Relaxed structures: I4/mcm Cr5B3(112) on Pnnm Bi2O2S(110)

2 cells of Cr5B3(112) on 2 of Bi2O2S(110), with [1-10] along [001]; the film is strained by +0.6% and +0.4% in the plane and −0.1% along its normal. The learned potential PET-MAD placed the film on the substrate, for up to three pairs of terminations. DFT then relaxed up to 6 Å on each side of the interface, with the rest of the substrate held and the rest of the film rigid, and the same atoms of each slab alone.

The interface (48 B, 48 Bi, 80 Cr, 48 O and 24 S atoms), relaxed in r2SCAN+rVV10:
248
Lattice="7.6712 0 0 0 12.5341 0 0 0 48" pbc="T T F"
Bi 3.686 1.405 6.988
Bi 7.522 1.405 6.988
O 1.915 2.753 7.065
O 5.75 2.753 7.065
Bi 1.888 7.724 7.277
Bi 5.724 7.724 7.277
O 3.83 8.953 7.468
O 7.666 8.953 7.468
S 1.978 12.228 8.204
S 5.813 12.228 8.204
S 0.011 5.869 8.326
S 3.847 5.869 8.326
O 3.829 2.366 8.912
O 7.665 2.366 8.912
Bi 1.893 3.642 9.026
Bi 5.729 3.642 9.026
O 1.914 8.573 9.26
O 5.75 8.573 9.26
Bi 3.821 9.74 9.538
Bi 7.657 9.74 9.538
Bi 3.815 0.638 10.474
Bi 7.65 0.638 10.474
O 1.919 1.939 10.803
O 5.755 1.939 10.803
Bi 1.913 6.81 10.928
Bi 5.748 6.81 10.928
O 3.833 8.129 11.147
O 7.669 8.129 11.147
S 0 4.781 11.9
S 3.836 4.781 11.9
S 1.918 11.048 11.9
S 5.753 11.048 11.9
O 0 1.408 12.605
O 3.836 1.408 12.605
Bi 1.918 2.656 12.914
Bi 5.753 2.656 12.914
O 1.918 7.537 13.03
O 5.753 7.537 13.03
Bi 0 8.729 13.513
Bi 3.836 8.729 13.513
Bi 0 12.172 13.969
Bi 3.836 12.172 13.969
O 1.918 0.83 14.452
O 5.753 0.83 14.452
Bi 1.918 5.71 14.567
Bi 5.753 5.71 14.567
O 0 6.959 14.877
O 3.836 6.959 14.877
S 0 3.586 15.582
S 3.836 3.586 15.582
S 1.918 9.853 15.582
S 5.753 9.853 15.582
O 0 0.213 16.286
O 3.836 0.213 16.286
Bi 1.918 1.461 16.596
Bi 5.753 1.461 16.596
O 1.918 6.342 16.711
O 5.753 6.342 16.711
Bi 0 7.534 17.194
Bi 3.836 7.534 17.194
Bi 0 10.976 17.651
Bi 3.836 10.976 17.651
O 1.918 12.168 18.133
O 5.753 12.168 18.133
Bi 1.918 4.515 18.249
Bi 5.753 4.515 18.249
O 0 5.763 18.558
O 3.836 5.763 18.558
S 0 2.39 19.263
S 3.836 2.39 19.263
S 1.918 8.658 19.263
S 5.753 8.658 19.263
O 0 11.552 19.968
O 3.836 11.552 19.968
Bi 1.918 0.266 20.277
Bi 5.753 0.266 20.277
O 1.918 5.146 20.393
O 5.753 5.146 20.393
Bi 0 6.338 20.875
Bi 3.836 6.338 20.875
Bi 0 9.781 21.332
Bi 3.836 9.781 21.332
O 1.918 10.973 21.815
O 5.753 10.973 21.815
Bi 1.918 3.32 21.93
Bi 5.753 3.32 21.93
O 0 4.568 22.24
O 3.836 4.568 22.24
S 3.868 1.146 22.758
S 0.024 1.294 22.947
S 1.984 7.477 23.068
S 5.766 7.505 23.052
O 0.07 10.39 23.611
O 3.836 10.409 23.621
Bi 5.719 11.723 23.944
O 1.913 4.078 23.99
O 5.729 4.081 24.04
Bi 1.963 11.655 23.968
Bi 3.808 5.133 24.419
Bi 7.664 5.104 24.459
Bi 0.021 8.763 24.974
Bi 3.839 8.836 25.086
O 5.798 9.859 25.4
O 1.936 9.895 25.481
O 3.653 3.551 25.884
O 0.149 3.662 25.992
Bi 5.475 2.26 26.094
Bi 1.814 2.382 26.186
S 4.172 12.509 26.163
S 7.351 1.113 27.942
Bi 6.313 11.168 27.891
O 4.529 2.276 28.029
S 6.413 8.07 28.02
O 1.866 2.934 28.242
Bi 6.42 5.291 28.163
S 2.572 7.937 28.645
O 4.256 10.394 28.649
Bi 2.581 5.183 28.718
O 0.756 10.472 28.667
Bi 2.533 11.902 28.785
Cr 0.774 2.338 29.619
Cr 0.623 8.75 29.646
Cr 4.526 2.336 29.699
Cr 4.525 8.742 29.653
Cr 6.446 1.039 30.162
Cr 6.429 7.35 30.214
B 6.46 3.126 30.373
Cr 0.157 4.77 30.405
Cr 5.048 4.758 30.419
Cr 5.067 10.989 30.407
B 6.416 9.405 30.512
Cr 0.104 10.982 30.454
Cr 2.59 7.974 30.984
B 1.724 3.619 31.121
B 3.48 3.607 31.112
B 0.707 0.51 31.155
B 4.489 0.521 31.155
Cr 2.594 1.705 31.163
B 0.701 6.777 31.175
B 4.491 6.781 31.169
B 1.717 9.886 31.168
B 3.466 9.886 31.176
Cr 2.607 5.575 31.432
Cr 2.596 11.838 31.458
B 6.443 4.178 31.87
B 6.419 10.448 31.944
Cr 0.087 2.478 32.049
Cr 5.138 2.481 32.088
Cr 0.084 8.741 32.064
Cr 5.095 8.746 32.062
Cr 6.434 0.065 32.286
Cr 6.433 6.33 32.298
Cr 0.69 4.789 32.694
Cr 4.511 4.783 32.7
Cr 0.681 11.055 32.71
Cr 4.506 11.07 32.696
Cr 2.604 3.268 33.094
Cr 2.594 9.537 33.111
Cr 1.277 0.853 33.342
Cr 1.278 7.116 33.341
Cr 3.915 7.114 33.343
Cr 3.92 0.855 33.355
B 2.599 5.415 33.514
B 2.597 11.679 33.522
Cr 6.439 4.022 34.048
Cr 6.429 10.282 34.076
B 0.683 2.838 34.201
B 4.516 2.837 34.214
B 5.527 5.966 34.212
B 7.341 5.968 34.212
B 0.68 9.1 34.213
B 4.511 9.098 34.213
B 5.529 12.236 34.211
B 7.339 12.234 34.213
Cr 6.438 1.655 34.34
Cr 6.433 7.92 34.344
B 2.597 0.26 34.924
B 2.597 6.527 34.924
Cr 1.284 4.828 35.093
Cr 3.913 4.827 35.092
Cr 1.284 11.095 35.093
Cr 3.913 11.094 35.092
Cr 2.596 2.395 35.308
Cr 2.596 8.662 35.308
Cr 0.68 0.882 35.719
Cr 4.516 0.883 35.72
Cr 0.68 7.149 35.719
Cr 4.516 7.15 35.72
Cr 6.433 5.639 36.131
Cr 6.433 11.906 36.131
Cr 0.078 3.205 36.345
Cr 5.117 3.204 36.345
Cr 0.078 9.473 36.345
Cr 5.117 9.471 36.345
B 6.433 1.504 36.501
B 6.433 7.771 36.501
Cr 2.598 0.093 37.081
Cr 2.598 6.36 37.081
B 1.689 2.056 37.217
B 3.504 2.056 37.217
B 1.689 8.323 37.217
B 3.504 8.323 37.217
B 0.684 5.177 37.263
B 4.511 5.176 37.261
B 0.684 11.444 37.263
B 4.511 11.443 37.261
Cr 2.597 4.008 37.365
Cr 2.597 10.275 37.365
B 6.433 2.603 37.914
B 6.433 8.87 37.914
Cr 0.074 0.898 38.068
Cr 5.123 0.898 38.068
Cr 0.074 7.165 38.068
Cr 5.123 7.165 38.068
Cr 6.433 4.726 38.315
Cr 6.433 10.993 38.315
Cr 0.674 3.21 38.76
Cr 4.522 3.21 38.759
Cr 0.674 9.477 38.76
Cr 4.522 9.477 38.759
Cr 2.596 1.63 39.13
Cr 2.596 7.897 39.13
B 2.598 3.866 39.472
Cr 1.216 5.541 39.506
Cr 3.978 5.542 39.506
B 2.598 10.133 39.472
Cr 1.216 11.808 39.506
Cr 3.978 11.809 39.506
Cr 6.433 2.429 40.006
Cr 6.433 8.696 40.006
Cr 6.433 0.053 40.082
Cr 6.433 6.32 40.082
B 0.628 1.313 40.164
B 4.564 1.314 40.162
B 0.628 7.58 40.164
B 4.564 7.581 40.162
B 5.571 4.358 40.313
B 7.292 4.358 40.316
B 5.571 10.625 40.313
B 7.292 10.625 40.316
Cr 1.31 3.166 40.93
Cr 3.884 3.164 40.931
B 2.597 4.821 40.931
Cr 1.31 9.433 40.93
Cr 3.884 9.431 40.931
B 2.597 11.088 40.931
Cr 2.598 0.755 41.011
Cr 2.598 7.022 41.011

The strained slab of I4/mcm Cr5B3(112) alone (48 B and 80 Cr atoms), relaxed in r2SCAN+rVV10:
128
Lattice="7.6712 0 0 0 12.5341 0 0 0 25.6" pbc="T T F"
Cr 0.741 2.209 7.194
Cr 4.502 2.21 7.194
Cr 0.741 8.476 7.194
Cr 4.502 8.477 7.194
B 6.457 3.126 7.613
B 6.457 9.393 7.613
Cr 6.457 0.947 7.7
Cr 6.457 7.213 7.7
Cr 0.115 4.791 7.826
Cr 5.128 4.791 7.826
Cr 0.114 11.058 7.826
Cr 5.128 11.058 7.826
B 1.758 3.659 8.336
B 3.485 3.659 8.336
B 1.758 9.925 8.336
B 3.485 9.926 8.336
B 0.785 0.461 8.511
B 4.458 0.461 8.511
Cr 2.621 1.695 8.516
B 0.785 6.728 8.511
B 4.458 6.728 8.511
Cr 2.621 7.962 8.516
Cr 2.621 5.57 8.745
Cr 2.621 11.837 8.745
B 6.457 4.138 9.24
B 6.457 10.405 9.24
Cr 0.118 2.458 9.37
Cr 5.125 2.458 9.37
Cr 0.118 8.725 9.37
Cr 5.125 8.725 9.37
Cr 6.457 0.091 9.664
Cr 6.457 6.358 9.664
Cr 0.701 4.77 10.007
Cr 4.542 4.77 10.007
Cr 0.701 11.037 10.007
Cr 4.542 11.037 10.007
Cr 2.621 3.272 10.4
Cr 2.621 9.539 10.4
Cr 1.303 0.845 10.696
Cr 3.939 0.845 10.696
Cr 1.303 7.112 10.696
Cr 3.939 7.112 10.696
B 2.622 5.402 10.836
B 2.622 11.669 10.836
Cr 6.457 3.997 11.403
Cr 6.457 10.264 11.403
B 0.713 2.825 11.535
B 4.529 2.825 11.535
B 0.713 9.092 11.535
B 4.529 9.092 11.535
B 5.546 5.947 11.552
B 7.367 5.946 11.552
B 5.546 12.214 11.553
B 7.367 12.213 11.552
Cr 6.457 1.644 11.692
Cr 6.457 7.911 11.692
B 2.621 0.245 12.258
B 2.621 6.512 12.258
Cr 1.307 4.813 12.428
Cr 3.937 4.812 12.427
Cr 1.307 11.081 12.428
Cr 3.937 11.079 12.427
Cr 2.62 2.38 12.643
Cr 2.62 8.647 12.643
Cr 0.703 0.867 13.054
Cr 4.54 0.868 13.055
Cr 0.703 7.134 13.054
Cr 4.54 7.135 13.055
Cr 6.457 5.624 13.465
Cr 6.457 11.891 13.465
Cr 0.102 3.191 13.68
Cr 5.14 3.189 13.68
Cr 0.102 9.458 13.68
Cr 5.14 9.456 13.68
B 6.457 1.489 13.835
B 6.457 7.756 13.835
Cr 2.621 0.078 14.415
Cr 2.621 6.345 14.415
B 1.713 2.041 14.552
B 3.528 2.042 14.552
B 0.708 5.162 14.597
B 4.534 5.161 14.595
B 1.713 8.308 14.552
B 3.528 8.309 14.552
B 0.708 11.429 14.597
B 4.534 11.428 14.595
Cr 2.621 3.993 14.7
Cr 2.621 10.26 14.7
B 6.457 2.588 15.249
B 6.457 8.855 15.249
Cr 0.098 0.883 15.402
Cr 5.146 0.883 15.403
Cr 5.146 7.15 15.403
Cr 0.098 7.15 15.402
Cr 6.456 4.711 15.65
Cr 6.456 10.978 15.65
Cr 0.697 3.195 16.095
Cr 4.545 3.195 16.094
Cr 0.697 9.463 16.095
Cr 4.545 9.462 16.094
Cr 2.62 1.615 16.465
Cr 2.62 7.882 16.465
B 2.622 3.851 16.807
Cr 1.24 5.527 16.841
Cr 4.001 5.527 16.841
B 2.622 10.118 16.807
Cr 1.24 11.793 16.841
Cr 4.001 11.794 16.841
Cr 6.457 2.414 17.341
Cr 6.457 8.681 17.341
Cr 6.457 0.038 17.416
Cr 6.457 6.305 17.416
B 0.652 1.298 17.499
B 4.588 1.299 17.496
B 0.652 7.565 17.499
B 4.588 7.566 17.496
B 5.594 4.343 17.648
B 5.594 10.611 17.648
B 7.315 4.343 17.651
B 7.315 10.61 17.651
Cr 2.622 0.741 18.346
Cr 3.907 3.15 18.266
Cr 1.333 3.151 18.265
B 2.621 4.806 18.266
Cr 2.622 7.008 18.346
Cr 1.333 9.418 18.265
Cr 3.907 9.416 18.266
B 2.621 11.073 18.266

The interface (48 B, 48 Bi, 80 Cr, 48 O and 24 S atoms), relaxed in r2SCAN+rVV10:
248
Lattice="7.6712 0 0 0 12.5341 0 0 0 48" pbc="T T F"
Bi 3.686 1.405 7.084
Bi 7.522 1.405 7.084
O 1.915 2.753 7.161
O 5.75 2.753 7.161
Bi 1.888 7.724 7.373
Bi 5.724 7.724 7.373
O 3.83 8.953 7.564
O 7.666 8.953 7.564
S 1.978 12.228 8.3
S 5.813 12.228 8.3
S 0.011 5.869 8.422
S 3.847 5.869 8.422
O 3.829 2.366 9.008
O 7.665 2.366 9.008
Bi 1.893 3.642 9.122
Bi 5.729 3.642 9.122
O 1.914 8.573 9.356
O 5.75 8.573 9.356
Bi 3.821 9.74 9.634
Bi 7.657 9.74 9.634
Bi 3.815 0.638 10.57
Bi 7.65 0.638 10.57
O 1.919 1.939 10.899
O 5.755 1.939 10.899
Bi 1.913 6.81 11.024
Bi 5.748 6.81 11.024
O 3.833 8.129 11.243
O 7.669 8.129 11.243
S 0 4.781 11.996
S 3.836 4.781 11.996
S 1.918 11.048 11.996
S 5.753 11.048 11.996
O 0 1.408 12.701
O 3.836 1.408 12.701
Bi 1.918 2.656 13.011
Bi 5.753 2.656 13.011
O 1.918 7.537 13.126
O 5.753 7.537 13.126
Bi 0 8.729 13.609
Bi 3.836 8.729 13.609
Bi 0 12.172 14.065
Bi 3.836 12.172 14.065
O 1.918 0.83 14.548
O 5.753 0.83 14.548
Bi 1.918 5.71 14.664
Bi 5.753 5.71 14.664
O 0 6.959 14.973
O 3.836 6.959 14.973
S 0 3.586 15.678
S 3.836 3.586 15.678
S 1.918 9.853 15.678
S 5.753 9.853 15.678
O 0 0.213 16.383
O 3.836 0.213 16.383
Bi 1.918 1.461 16.692
Bi 5.753 1.461 16.692
O 1.918 6.342 16.808
O 5.753 6.342 16.808
Bi 0 7.534 17.29
Bi 3.836 7.534 17.29
Bi 0 10.976 17.747
Bi 3.836 10.976 17.747
O 1.918 12.168 18.229
O 5.753 12.168 18.229
Bi 1.918 4.515 18.345
Bi 5.753 4.515 18.345
O 0 5.763 18.654
O 3.836 5.763 18.654
S 0 2.39 19.359
S 3.836 2.39 19.359
S 1.918 8.658 19.359
S 5.753 8.658 19.359
O 0 11.552 20.064
O 3.836 11.552 20.064
Bi 1.918 0.266 20.373
Bi 5.753 0.266 20.373
O 1.918 5.146 20.489
O 5.753 5.146 20.489
Bi 0 6.338 20.972
Bi 3.836 6.338 20.972
Bi 0 9.781 21.428
Bi 3.836 9.781 21.428
O 1.918 10.973 21.911
O 5.753 10.973 21.911
Bi 1.918 3.32 22.026
Bi 5.753 3.32 22.026
O 0 4.568 22.336
O 3.836 4.568 22.336
S 1.897 7.445 23
S 5.73 7.46 22.979
S 3.776 1.328 23.205
S 0.06 1.339 23.257
O 3.822 10.399 23.77
O 7.652 10.421 23.778
Bi 1.893 11.56 24.04
O 1.95 4.059 24.079
Bi 5.734 11.539 24.085
O 5.777 4.036 24.233
Bi 3.9 5.348 24.54
Bi 0.086 5.44 24.458
Bi 1.96 2.427 25.469
Bi 3.786 8.778 25.502
Bi 7.629 8.815 25.593
O 1.879 10.004 25.747
O 5.709 10 25.737
Bi 5.867 2.683 26.004
O 0.215 3.643 25.958
O 3.749 3.574 25.997
S 1.919 6.537 26.389
S 5.686 6.731 26.399
O 5.97 3.866 27.792
Bi 7.499 5.49 27.905
Bi 2.794 11.346 27.867
O 0.003 8.985 27.979
O 3.48 9.048 27.976
S 0.244 1.036 28.267
Bi 3.99 4.827 28.387
S 4.477 1.556 28.744
O 1.56 3.652 28.797
Bi 5.883 10.81 28.78
B 1.589 0.74 29.558
Cr 0.387 8.763 29.601
Cr 2.937 8.776 29.581
B 1.655 7.075 29.696
Cr 0.407 2.627 29.906
Cr 2.857 2.631 29.879
Cr 1.565 11.14 30.136
Cr 1.592 4.97 30.181
Cr 3.525 0.265 30.353
Cr 7.357 0.286 30.42
Cr 3.522 6.632 30.486
Cr 7.405 6.599 30.474
Cr 5.437 1.692 30.808
Cr 5.466 7.989 30.877
B 5.457 5.829 30.987
Cr 6.792 4.144 31.14
Cr 4.086 4.163 31.143
Cr 4.062 10.391 31.078
B 5.439 12.087 31.122
Cr 6.85 10.389 31.16
Cr 1.604 1.004 31.738
B 3.528 2.167 31.918
B 7.341 2.158 31.91
Cr 1.617 7.277 31.862
B 7.397 8.44 31.888
B 3.511 8.453 31.882
B 2.516 11.613 31.913
B 0.689 5.347 31.973
B 2.526 5.345 31.965
B 0.689 11.619 31.952
Cr 1.589 3.372 32.13
Cr 1.615 9.636 32.096
B 5.439 4.782 32.632
B 5.433 11.027 32.597
Cr 4.128 0.194 32.758
Cr 6.731 0.189 32.791
Cr 4.157 6.482 32.793
Cr 6.736 6.48 32.793
Cr 5.435 2.616 33.033
Cr 5.444 8.877 33.013
Cr 3.524 4.162 33.447
Cr 7.346 4.165 33.44
Cr 3.525 10.431 33.427
Cr 7.359 10.439 33.461
Cr 1.606 11.929 33.846
Cr 1.609 5.666 33.868
Cr 0.29 1.826 34.05
Cr 2.916 1.824 34.047
Cr 0.287 8.093 34.066
Cr 2.926 8.094 34.064
B 1.601 3.525 34.242
B 1.608 9.795 34.23
Cr 5.439 4.918 34.798
Cr 5.437 11.192 34.784
B 4.538 2.967 34.939
B 6.344 2.97 34.94
B 3.523 6.102 34.941
B 7.357 6.102 34.939
B 4.538 9.234 34.939
B 6.344 9.237 34.94
B 3.523 12.369 34.941
B 7.357 12.369 34.939
Cr 5.44 1.018 35.09
Cr 5.44 7.285 35.09
B 1.605 2.412 35.652
B 1.605 8.679 35.652
Cr 0.291 4.111 35.821
Cr 2.921 4.112 35.821
Cr 0.291 10.378 35.821
Cr 2.921 10.379 35.821
Cr 1.604 0.277 36.036
Cr 1.604 6.544 36.036
Cr 3.514 1.794 36.428
Cr 7.367 1.793 36.427
Cr 3.514 8.061 36.428
Cr 7.367 8.06 36.427
Cr 5.441 3.335 36.838
Cr 5.441 9.602 36.838
Cr 4.099 5.74 37.088
Cr 6.782 5.739 37.086
Cr 4.099 12.007 37.088
Cr 6.782 12.006 37.086
B 5.44 1.16 37.194
B 5.44 7.427 37.194
Cr 1.605 2.599 37.81
Cr 1.605 8.867 37.81
B 0.702 0.624 37.975
B 2.507 0.624 37.976
B 3.511 3.783 37.958
B 7.37 3.783 37.96
B 0.702 6.891 37.975
B 2.507 6.891 37.976
B 3.511 10.05 37.958
B 7.37 10.05 37.96
Cr 1.606 4.939 38.083
Cr 1.606 11.206 38.083
B 5.441 0.064 38.618
B 5.441 6.331 38.618
Cr 4.148 1.819 38.718
Cr 6.734 1.817 38.718
Cr 4.148 8.086 38.718
Cr 6.734 8.085 38.718
Cr 5.44 4.204 38.971
Cr 5.44 10.471 38.971
Cr 3.49 5.772 39.631
Cr 7.392 5.772 39.628
Cr 3.49 12.039 39.631
Cr 7.392 12.039 39.628
Cr 1.607 1.086 39.879
Cr 1.607 7.353 39.879
Cr 0.258 3.44 40.103
Cr 2.955 3.439 40.103
Cr 0.258 9.707 40.103
Cr 2.955 9.707 40.103
B 1.605 5.077 40.232
B 1.605 11.344 40.232
Cr 5.441 0.248 40.663
B 3.624 1.443 40.71
B 7.26 1.443 40.71
Cr 5.441 6.515 40.663
B 3.624 7.71 40.71
B 7.26 7.71 40.71
Cr 5.443 2.627 40.84
Cr 5.443 8.894 40.84
B 4.604 4.538 40.949
B 6.281 4.538 40.95
B 4.604 10.806 40.949
B 6.281 10.805 40.95

The strained slab of I4/mcm Cr5B3(112) alone (48 B and 80 Cr atoms), relaxed in r2SCAN+rVV10:
128
Lattice="7.6712 0 0 0 12.5341 0 0 0 25.6" pbc="T T F"
B 1.623 0.816 7.108
B 1.623 7.083 7.108
Cr 0.472 2.618 7.494
Cr 2.773 2.619 7.495
Cr 0.472 8.885 7.494
Cr 2.773 8.886 7.495
Cr 1.622 4.927 7.592
Cr 1.622 11.194 7.592
Cr 3.515 0.35 7.974
Cr 7.402 0.35 7.973
Cr 3.515 6.618 7.974
Cr 7.402 6.618 7.974
Cr 5.459 1.782 8.396
Cr 5.459 8.049 8.396
B 5.459 5.862 8.497
B 5.459 12.129 8.497
Cr 4.119 4.18 8.616
Cr 6.798 4.18 8.616
Cr 4.119 10.447 8.616
Cr 6.798 10.447 8.616
Cr 1.623 1.015 9.321
Cr 1.623 7.282 9.321
B 0.714 5.353 9.421
B 2.531 5.353 9.421
B 0.714 11.62 9.421
B 2.531 11.62 9.421
B 3.531 2.21 9.456
B 7.386 2.21 9.456
B 3.531 8.477 9.456
B 7.386 8.477 9.456
Cr 1.623 3.401 9.623
Cr 1.623 9.668 9.623
B 5.459 4.802 10.123
B 5.459 11.069 10.123
Cr 4.159 0.228 10.288
Cr 6.758 0.228 10.288
Cr 4.159 6.495 10.288
Cr 6.758 6.495 10.288
Cr 5.459 2.641 10.536
Cr 5.459 8.908 10.536
Cr 3.541 4.199 10.957
Cr 7.376 4.2 10.957
Cr 3.541 10.467 10.957
Cr 7.376 10.467 10.957
Cr 1.623 5.693 11.35
Cr 1.623 11.96 11.35
Cr 0.306 1.853 11.575
Cr 2.939 1.852 11.575
Cr 0.306 8.12 11.575
Cr 2.939 8.119 11.575
B 1.623 3.553 11.749
B 1.623 9.82 11.749
Cr 5.458 4.943 12.303
Cr 5.458 11.21 12.303
B 4.555 2.997 12.452
B 6.362 2.999 12.452
B 3.541 6.132 12.453
B 7.375 6.132 12.452
B 4.555 9.264 12.452
B 6.362 9.266 12.452
B 3.541 12.399 12.453
B 7.375 12.399 12.452
Cr 5.458 1.047 12.602
Cr 5.458 7.314 12.602
B 1.623 2.442 13.164
B 1.623 8.709 13.164
Cr 0.309 4.14 13.334
Cr 2.939 4.141 13.333
Cr 0.309 10.407 13.334
Cr 2.939 10.408 13.333
Cr 1.622 0.306 13.549
Cr 1.622 6.573 13.549
Cr 3.532 1.823 13.94
Cr 7.385 1.823 13.939
Cr 3.532 8.09 13.94
Cr 7.385 8.09 13.939
Cr 5.459 3.364 14.35
Cr 5.459 9.631 14.35
Cr 4.117 5.77 14.6
Cr 6.8 5.768 14.599
Cr 4.117 12.037 14.6
Cr 6.8 12.035 14.599
B 5.458 1.19 14.707
B 5.458 7.457 14.707
Cr 1.622 2.629 15.322
Cr 1.622 8.896 15.322
B 0.72 0.653 15.488
B 2.525 0.653 15.489
B 3.529 3.812 15.47
B 7.388 3.812 15.472
B 0.72 6.92 15.488
B 2.525 6.92 15.489
B 3.529 10.079 15.47
B 7.388 10.079 15.472
Cr 1.623 4.969 15.595
Cr 1.623 11.236 15.595
B 5.459 0.093 16.13
B 5.459 6.36 16.13
Cr 4.165 1.848 16.23
Cr 6.752 1.847 16.23
Cr 4.165 8.116 16.23
Cr 6.752 8.114 16.23
Cr 5.458 4.233 16.483
Cr 5.458 10.5 16.483
Cr 3.507 5.801 17.143
Cr 7.41 5.801 17.14
Cr 3.507 12.069 17.143
Cr 7.41 12.068 17.14
Cr 1.624 1.115 17.392
Cr 1.624 7.382 17.392
Cr 0.275 3.469 17.615
Cr 2.973 3.469 17.615
Cr 0.275 9.736 17.615
Cr 2.973 9.736 17.615
B 1.623 5.107 17.744
B 1.623 11.374 17.744
Cr 5.459 0.278 18.175
B 3.642 1.472 18.223
B 7.278 1.473 18.222
Cr 5.459 6.545 18.175
B 3.642 7.74 18.223
B 7.278 7.74 18.222
Cr 5.461 2.656 18.353
Cr 5.461 8.923 18.353
B 4.622 4.568 18.462
B 6.299 4.568 18.462
B 4.622 10.835 18.462
B 6.299 10.835 18.462
